Relaxed structures from a DFT study of gaseous BCl2(OSiH3); name: dichloro(siloxy)borane

They can include metastable forms and fragments. An ion may have rearranged or come apart. Learned potentials proposed many of the starting structures.

The neutral form of BCl2(OSiH3) (1 B, 2 Cl, 3 H, 1 O and 1 Si atoms, singlet), relaxed in ωB97X-D3(BJ):
8
pbc="F F F"
B -1.446 -0.226 -0.246
Cl -2.797 -1.282 -0.604
Cl -1.75 1.502 -0.034
Si 1.244 0.037 0.189
O -0.211 -0.722 -0.136
H 1.173 0.685 1.515
H 2.264 -1.03 0.182
H 1.522 1.035 -0.867

The cation of BCl2(OSiH3) (1 B, 2 Cl, 3 H, 1 O and 1 Si atoms, charge +1, doublet), relaxed in ωB97X-D3(BJ):
8
pbc="F F F"
B -1.018 -0.926 -0.296
Cl -1.721 0.293 0.929
Cl -2.042 -2.164 -0.83
Si 1.143 0.582 -0.02
O 0.253 -0.674 -0.62
H -0.187 1.091 0.916
H 2.181 0.157 0.925
H 1.39 1.64 -1.005

The anion of BCl2(OSiH3) (1 B, 2 Cl, 3 H, 1 O and 1 Si atoms, charge -1, doublet), relaxed in ωB97X-D3(BJ):
8
pbc="F F F"
B -0.113 -0.681 1.121
Cl -0.781 0.038 2.707
Cl 0.675 -2.348 1.407
Si 0.011 0.569 -1.03
O 0.726 0.223 0.398
H 0.939 1.517 -1.732
H -0.161 -0.593 -1.946
H -1.296 1.275 -0.925

The neutral form of BCl(OSiH3) (1 B, 1 Cl, 3 H, 1 O and 1 Si atoms, doublet), relaxed in ωB97X-D3(BJ):
7
pbc="F F F"
B -1.372 0.284 -1.006
Cl -2.284 -0.314 -2.378
Si 0.763 0.025 0.723
O -0.281 -0.313 -0.537
H 0.738 -1.136 1.636
H 2.109 0.2 0.141
H 0.327 1.254 1.42

The cation of BCl(OSiH3) (1 B, 1 Cl, 3 H, 1 O and 1 Si atoms, charge +1, singlet), relaxed in ωB97X-D3(BJ):
7
pbc="F F F"
B 1.57 0.652 -0.574
Cl 3.002 1.237 -1.1
Si -1.059 -0.438 0.388
O 0.491 0.211 -0.178
H -1.949 -0.164 -0.746
H -0.744 -1.853 0.616
H -1.312 0.356 1.595

The anion of BCl(OSiH3) (1 B, 1 Cl, 3 H, 1 O and 1 Si atoms, charge -1, singlet), relaxed in ωB97X-D3(BJ):
7
pbc="F F F"
B -1.105 -0.431 -0.335
Cl -1.024 0.028 -2.263
Si 0.659 0.206 0.436
O -2.095 -0.999 0.184
H 1.854 -0.44 -0.195
H 0.889 1.676 0.267
H 0.822 -0.041 1.907
